Relaxed structures: Pa-3 PdAs2(100) on Fd-3m ZrMo2(100)

4 cells of PdAs2(100) on 5 of ZrMo2(100), with [010] along [01-3]; the film is strained by −0.2% and −0.2% in the plane and +0.2% along its normal. The learned potential PET-MAD placed the film on the substrate, for up to three pairs of terminations. DFT then relaxed up to 6 Å on each side of the interface, with the rest of the substrate held and the rest of the film rigid, and the same atoms of each slab alone.

The interface (64 As, 70 Mo, 32 Pd and 35 Zr atoms), relaxed in r2SCAN+rVV10:
201
Lattice="5.3648 10.7296 0 -10.7296 5.3648 0 0 0 38.4" pbc="T T F"
Zr -5.321 2.687 7.295
Zr 0.044 2.687 7.295
Zr -5.321 8.051 7.295
Zr 0.044 8.051 7.295
Zr -5.32 13.416 7.295
Mo -8.028 4.118 8.062
Mo -2.663 4.118 8.062
Mo -8.04 6.612 8.062
Mo -2.675 6.612 8.062
Mo 2.69 6.612 8.062
Mo -8.028 9.483 8.062
Mo -2.663 9.483 8.062
Mo 2.701 9.483 8.062
Mo -2.675 11.977 8.062
Mo 2.69 11.977 8.062
Zr -10.716 5.365 8.946
Zr -5.351 5.365 8.946
Zr 0.014 5.365 8.946
Zr -5.351 10.729 8.946
Zr 0.014 10.729 8.946
Mo -4.015 2.682 9.878
Mo -1.334 2.682 9.866
Mo -9.38 8.047 9.878
Mo -6.698 8.047 9.866
Mo -4.015 8.047 9.878
Mo -1.334 8.047 9.866
Mo 1.35 8.047 9.878
Mo -6.698 13.412 9.866
Mo -4.015 13.412 9.878
Mo -1.334 13.412 9.866
Zr -8.042 5.365 10.807
Zr -2.677 5.365 10.807
Zr -8.042 10.73 10.807
Zr -2.677 10.73 10.807
Zr 2.688 10.73 10.807
Mo 0.001 1.332 11.737
Mo -5.364 4.025 11.736
Mo 0.001 4.025 11.736
Mo -5.364 6.697 11.737
Mo 0.001 6.697 11.737
Mo -5.364 9.39 11.736
Mo 0.001 9.39 11.736
Mo -5.364 12.062 11.737
Mo 0.001 12.062 11.737
Mo -5.364 14.755 11.736
Zr -2.682 2.682 12.687
Zr -8.047 8.047 12.687
Zr -2.682 8.047 12.687
Zr 2.682 8.047 12.687
Zr -2.682 13.412 12.687
Mo -9.388 5.365 13.635
Mo -6.706 5.365 13.635
Mo -4.024 5.365 13.635
Mo -1.341 5.365 13.635
Mo 1.341 5.365 13.635
Mo -6.706 10.73 13.635
Mo -4.024 10.73 13.635
Mo -1.341 10.73 13.635
Mo 1.341 10.73 13.635
Mo 4.024 10.73 13.635
Zr -5.356 2.681 14.559
Zr 0.013 2.678 14.557
Zr -0.003 8.049 14.566
Zr -5.379 8.061 14.571
Zr -5.374 13.402 14.585
Mo -8.036 4.037 15.5
Mo -2.673 4.031 15.507
Mo -8.029 6.726 15.528
Mo -2.683 6.703 15.513
Mo 2.683 6.693 15.531
Mo -8.042 9.404 15.542
Mo -2.678 9.406 15.518
Mo 2.67 9.385 15.535
Mo -2.696 12.055 15.529
Mo 2.666 12.054 15.522
Zr -5.334 5.387 16.478
Zr 0 5.364 16.499
Zr -0.014 10.719 16.547
Zr -5.398 10.764 16.542
Zr -5.359 16.052 16.459
Mo -1.327 2.627 17.265
Mo -4.056 8.096 17.3
Mo 1.25 8.054 17.313
Mo -1.26 13.412 17.283
Mo -4.039 2.648 17.415
Mo -9.34 8.033 17.398
Mo 4.006 8.04 17.449
Mo -1.322 8.071 17.407
Mo -4.009 13.392 17.381
Mo -6.702 8.095 17.498
Zr -7.968 5.375 18.312
Zr -2.61 5.364 18.405
Zr 2.617 5.387 18.442
Zr -2.693 10.745 18.447
Zr 2.636 10.702 18.456
Mo 0.029 1.179 19.061
Mo -0.135 3.818 19.249
Mo -5.228 4.122 19.201
Mo -5.393 9.409 19.341
Mo -5.086 14.71 19.32
Mo -5.189 6.767 19.366
Mo -0.101 6.77 19.387
Mo -5.645 12.128 19.434
As -2.816 7.962 19.547
Mo -0.182 9.473 19.523
Mo -0.092 12.002 19.516
As -2.403 13.479 19.547
As -2.514 2.781 19.617
As 2.263 8.142 19.598
As 1.248 4.982 20.905
As -6.821 5.498 20.904
As 3.97 10.544 20.875
As -3.943 11.06 20.97
As -3.797 5.437 21.187
Pd -1.284 5.307 21.376
Pd 3.01 6.615 21.387
Pd 1.599 10.6 21.425
Pd -6.498 7.888 21.515
Pd -2.279 9.424 21.477
Pd -3.892 13.442 21.579
Pd 0.29 1.4 21.664
Pd -5.419 3.467 21.697
As -0.492 7.825 21.803
As -6.039 10.247 21.922
As -0.662 11.326 21.92
As -3.377 2.24 22.053
As -6.222 13.809 22.064
As -8.805 5.013 22.247
As -8.806 8.429 22.242
As -0.869 4.41 23.692
As 1.991 6.355 23.738
As -3.366 8.984 23.71
As 1.876 9.745 23.748
As -6.168 7.032 23.812
As -3.474 12.43 23.828
As -0.728 0.994 23.881
As -6.143 3.682 23.985
Pd 0.259 8.01 24.43
Pd -2.467 2.649 24.483
Pd 1.547 4.017 24.5
Pd -3.806 6.683 24.511
Pd 4.244 9.348 24.497
Pd -5.122 10.672 24.456
Pd -1.113 12.024 24.509
Pd -7.864 5.35 24.558
As -1.414 6.267 25.106
As -6.778 8.95 25.149
As -1.525 9.634 25.132
As 1.262 11.611 25.143
As -6.885 12.339 25.145
As -4.174 4.337 25.161
As -9.582 7.031 25.204
As -4.122 14.303 25.187
As -1.503 2.991 26.788
As 1.259 4.965 26.787
As -6.868 5.673 26.788
As -4.106 7.647 26.787
As 1.179 8.355 26.788
As 3.941 10.33 26.787
As -4.185 11.038 26.788
As -1.423 13.012 26.787
Pd 0.222 1.336 27.474
Pd -5.143 4.018 27.474
Pd -1.102 5.349 27.473
Pd 2.905 6.701 27.474
Pd -6.466 8.032 27.473
Pd -2.46 9.383 27.474
Pd 1.581 10.714 27.473
Pd -3.784 13.397 27.473
As -3.475 5.755 28.15
As -8.84 8.438 28.15
As -0.793 11.12 28.15
As -6.158 13.803 28.15
As -3.395 2.361 28.151
As -8.76 5.044 28.151
As -0.713 7.726 28.151
As -6.077 10.409 28.151
As -0.654 1.091 29.901
As -6.019 3.773 29.901
As -0.773 4.506 29.903
As 2.029 6.455 29.901
As -6.138 7.188 29.903
As -3.336 9.138 29.901
As 1.909 9.871 29.903
As -3.455 12.553 29.903
Pd -2.462 2.753 30.383
Pd 1.641 4.052 30.383
Pd -7.827 5.436 30.383
Pd -3.724 6.735 30.383
Pd 0.22 8.118 30.383
Pd 4.323 9.417 30.383
Pd -5.145 10.8 30.383
Pd -1.042 12.099 30.383
As -4.061 4.445 31.143
As -1.411 6.474 31.145
As -9.425 7.128 31.143
As -6.776 9.156 31.145
As -1.378 9.81 31.143
As 1.272 11.838 31.145
As -6.743 12.492 31.143
As -4.093 14.521 31.145

The strained slab of Pa-3 PdAs2(100) alone (64 As and 32 Pd atoms), relaxed in r2SCAN+rVV10:
96
Lattice="5.3648 10.7296 0 -10.7296 5.3648 0 0 0 24" pbc="T T F"
As -1.314 3.223 6.873
As 1.334 5.252 6.872
As -6.679 5.905 6.873
As -4.031 7.934 6.872
As 1.369 8.588 6.873
As 4.016 10.617 6.872
As -3.996 11.27 6.873
As -1.349 13.299 6.872
Pd 0.293 1.501 7.659
Pd -5.072 4.183 7.659
Pd -1.008 5.505 7.659
Pd 2.976 6.865 7.659
Pd -6.373 8.187 7.659
Pd -2.389 9.548 7.659
Pd 1.674 10.87 7.659
Pd -3.69 13.552 7.659
As -3.271 2.517 8.11
As -8.636 5.199 8.11
As -3.422 5.945 8.11
As -0.589 7.881 8.11
As -8.786 8.627 8.11
As -5.954 10.564 8.11
As -0.739 11.31 8.11
As -6.104 13.992 8.11
As -0.74 0.959 9.807
As -6.104 3.641 9.807
As -0.822 4.352 9.806
As 1.943 6.324 9.807
As -6.186 7.035 9.806
As -3.422 9.006 9.807
As 1.861 9.717 9.806
As -3.504 12.399 9.806
Pd -2.485 2.644 10.501
Pd 1.574 3.968 10.502
Pd -7.85 5.326 10.501
Pd -3.791 6.65 10.502
Pd 0.197 8.009 10.501
Pd 4.256 9.332 10.502
Pd -5.168 10.691 10.501
Pd -1.109 12.015 10.502
As -4.221 4.29 11.173
As -1.433 6.248 11.172
As -9.586 6.972 11.173
As -6.798 8.93 11.172
As -1.539 9.654 11.173
As 1.249 11.613 11.172
As -6.904 12.337 11.173
As -4.115 14.295 11.172
As -1.512 2.967 12.813
As 1.25 4.942 12.812
As -6.877 5.65 12.813
As -4.115 7.624 12.812
As 1.17 8.332 12.813
As 3.932 10.307 12.812
As -4.195 11.015 12.813
As -1.433 12.989 12.812
Pd 0.213 1.313 13.5
Pd -5.152 3.995 13.5
Pd -1.111 5.326 13.499
Pd 2.895 6.677 13.5
Pd -6.476 8.009 13.499
Pd -2.47 9.36 13.5
Pd 1.571 10.691 13.499
Pd -3.793 13.373 13.499
As -3.404 2.338 14.176
As -8.769 5.021 14.176
As -3.485 5.732 14.175
As -0.722 7.703 14.176
As -8.85 8.415 14.175
As -6.087 10.386 14.176
As -0.802 11.097 14.175
As -6.167 13.779 14.175
As -0.663 1.067 15.927
As -6.028 3.75 15.927
As -0.782 4.483 15.928
As 2.019 6.432 15.927
As -6.147 7.165 15.928
As -3.346 9.115 15.927
As 1.9 9.848 15.928
As -3.465 12.53 15.928
Pd -2.472 2.73 16.409
Pd 1.632 4.029 16.409
Pd -7.837 5.413 16.409
Pd -3.733 6.711 16.409
Pd 0.211 8.095 16.409
Pd 4.314 9.394 16.409
Pd -5.154 10.777 16.409
Pd -1.051 12.076 16.409
As -4.07 4.422 17.168
As -1.42 6.451 17.171
As -9.435 7.104 17.168
As -6.785 9.133 17.171
As -1.387 9.787 17.168
As 1.262 11.815 17.171
As -6.752 12.469 17.168
As -4.103 14.498 17.171

The interface (64 As, 70 Mo, 32 Pd and 35 Zr atoms), relaxed in r2SCAN+rVV10:
201
Lattice="5.3648 10.7296 0 -10.7296 5.3648 0 0 0 38.4" pbc="T T F"
Mo -8.04 4.184 7.383
Mo -2.675 4.184 7.383
Mo -8.046 6.521 7.381
Mo -2.682 6.521 7.381
Mo 2.683 6.521 7.381
Mo -8.04 9.549 7.383
Mo -2.675 9.549 7.383
Mo 2.69 9.549 7.383
Mo -2.682 11.886 7.381
Mo 2.683 11.886 7.381
Zr -10.724 5.365 8.202
Zr -5.359 5.365 8.202
Zr 0.006 5.365 8.202
Zr -5.359 10.73 8.202
Zr 0.006 10.73 8.202
Mo -4.015 2.686 9.075
Mo -1.332 2.683 9.075
Mo -6.697 8.048 9.075
Mo -1.332 8.048 9.075
Mo -9.379 8.051 9.075
Mo -4.015 8.051 9.075
Mo 1.35 8.051 9.075
Mo -6.697 13.412 9.075
Mo -4.015 13.415 9.075
Mo -1.332 13.412 9.075
Zr -8.041 5.366 10.075
Zr -2.676 5.366 10.075
Zr -8.041 10.731 10.075
Zr -2.676 10.731 10.075
Zr 2.689 10.731 10.075
Mo 0.004 1.341 10.957
Mo -5.36 4.02 10.963
Mo 0.004 4.02 10.963
Mo -5.361 6.706 10.957
Mo 0.004 6.706 10.957
Mo -5.36 9.385 10.963
Mo 0.004 9.385 10.963
Mo -5.361 12.071 10.957
Mo 0.004 12.071 10.957
Mo -5.36 14.75 10.963
Zr -2.68 2.683 11.921
Zr -8.045 8.047 11.921
Zr -2.68 8.047 11.921
Zr 2.685 8.047 11.921
Zr -2.68 13.412 11.921
Mo -9.388 5.365 12.87
Mo -6.706 5.365 12.87
Mo -4.024 5.365 12.87
Mo -1.341 5.365 12.87
Mo 1.341 5.365 12.87
Mo -6.706 10.73 12.87
Mo -4.024 10.73 12.87
Mo -1.341 10.73 12.87
Mo 1.341 10.73 12.87
Mo 4.024 10.73 12.87
Zr -5.365 2.682 13.818
Zr 0 2.682 13.818
Zr -5.365 8.047 13.818
Zr 0 8.047 13.818
Zr -5.365 13.412 13.818
Mo -8.05 6.692 14.707
Mo -2.679 6.714 14.742
Mo -8.05 9.374 14.732
Mo -2.687 14.714 14.732
Mo -2.682 3.997 14.768
Mo 2.682 6.715 14.756
Mo -2.68 9.418 14.767
Mo 2.685 9.4 14.779
Mo -2.687 12.069 14.776
Mo 2.69 12.061 14.788
Zr -0.019 5.312 15.647
Zr -5.338 5.35 15.679
Zr -5.37 10.757 15.713
Zr -5.363 16.081 15.738
Zr 0.008 10.755 15.763
Mo -9.394 7.979 16.636
Mo -6.679 8.04 16.584
Mo 1.348 8.043 16.648
Mo -4.03 8.098 16.639
Mo -1.343 8.098 16.628
Mo -4.026 2.693 16.679
Mo -1.337 2.668 16.724
Mo 4 8.005 16.696
Mo -4.047 13.402 16.701
Mo -1.337 13.404 16.685
Zr -7.957 5.309 17.343
Zr -8.049 10.573 17.44
Zr -2.725 5.349 17.515
Zr 2.699 10.699 17.629
Zr -2.727 10.82 17.613
Mo -0.089 6.507 18.229
Mo -5.333 6.709 18.453
Mo -5.372 9.629 18.504
Mo -5.377 14.778 18.539
Mo 0.007 1.311 18.619
Mo 0.06 9.389 18.612
Mo 0.021 12.083 18.589
Mo -5.396 4.035 18.655
Mo -0.023 3.988 18.673
Mo -5.397 12.026 18.704
Zr -7.895 7.82 19.263
Zr -2.692 8.097 19.271
Zr 2.351 7.321 19.427
Zr -2.714 2.786 19.497
Zr -2.567 13.448 19.615
As -8.774 5.263 19.779
As -3.812 5.578 20.153
As -1.525 10.783 20.16
As 1.75 11.126 20.242
As -0.556 6.046 20.625
As -5.651 8.393 20.652
As 4.157 8.787 20.69
As 1.23 3.578 20.9
Pd -3.79 11.285 20.968
Pd -7.522 10.356 21.188
Pd 0.269 13.045 21.223
Pd -6.332 6.093 21.3
Pd 1.668 9.022 21.404
Pd -1.021 3.724 21.532
Pd -5.106 15.887 21.464
Pd -2.222 7.463 21.733
As -5.913 12.097 21.836
As -1.581 1.346 21.937
As -6.94 3.758 21.946
As -0.673 9.344 22.026
As -3.454 4.019 22.059
As 1.388 6.603 22.062
As -8.708 6.8 22.057
As -3.97 9.095 22.207
As -2.753 11.9 23.482
As -7.308 9.363 23.635
As 0.637 12.054 23.566
As -5.417 6.498 23.653
As 2.658 9.29 23.719
As -4.689 14.748 23.661
As -0.029 3.894 23.822
As -1.962 6.561 23.968
Pd -8.995 7.617 24.426
Pd -5.006 8.893 24.436
Pd -1.007 10.297 24.355
Pd 3.003 11.658 24.36
Pd -6.314 12.971 24.353
Pd -2.35 14.281 24.362
Pd -3.693 4.881 24.454
Pd 0.45 6.263 24.458
As -5.362 3.115 25.05
As -4.556 11.327 25.015
As 0.032 0.496 25.067
As -1.935 3.253 25.118
As 2.814 5.832 25.07
As -7.273 5.93 25.078
As -2.633 8.533 25.132
As 0.786 8.669 25.074
As 1.378 3.187 26.7
As -3.987 5.869 26.7
As -0.593 5.947 26.701
As -5.958 8.629 26.701
As 4.06 8.551 26.7
As -1.305 11.234 26.7
As 2.09 11.312 26.701
As -3.275 13.994 26.701
Pd -0.98 3.588 27.387
Pd -6.345 6.27 27.387
Pd -2.329 7.593 27.386
Pd 1.702 8.953 27.387
Pd -7.694 10.275 27.386
Pd -3.663 11.635 27.387
Pd 0.353 12.958 27.386
Pd -5.012 15.64 27.386
As -1.384 1.214 28.064
As -6.749 3.896 28.064
As -3.356 3.977 28.063
As 1.298 6.579 28.064
As -8.721 6.66 28.063
As -4.066 9.261 28.064
As -0.674 9.342 28.063
As -6.039 12.024 28.063
As -0.132 3.917 29.814
As -5.497 6.6 29.814
As -2.086 6.721 29.816
As 2.55 9.282 29.814
As -7.451 9.404 29.816
As -2.815 11.965 29.814
As 0.596 12.086 29.816
As -4.768 14.768 29.816
Pd -3.745 4.91 30.297
Pd 0.317 6.333 30.296
Pd -9.11 7.592 30.297
Pd -5.048 9.015 30.296
Pd -1.062 10.275 30.297
Pd 3 11.698 30.296
Pd -6.427 12.957 30.297
Pd -2.365 14.38 30.296
As -0.074 0.631 31.058
As -5.439 3.313 31.058
As -2.102 3.28 31.056
As -7.467 5.963 31.056
As 2.608 5.996 31.058
As 0.58 8.645 31.056
As -2.756 8.678 31.058
As -4.784 11.327 31.056
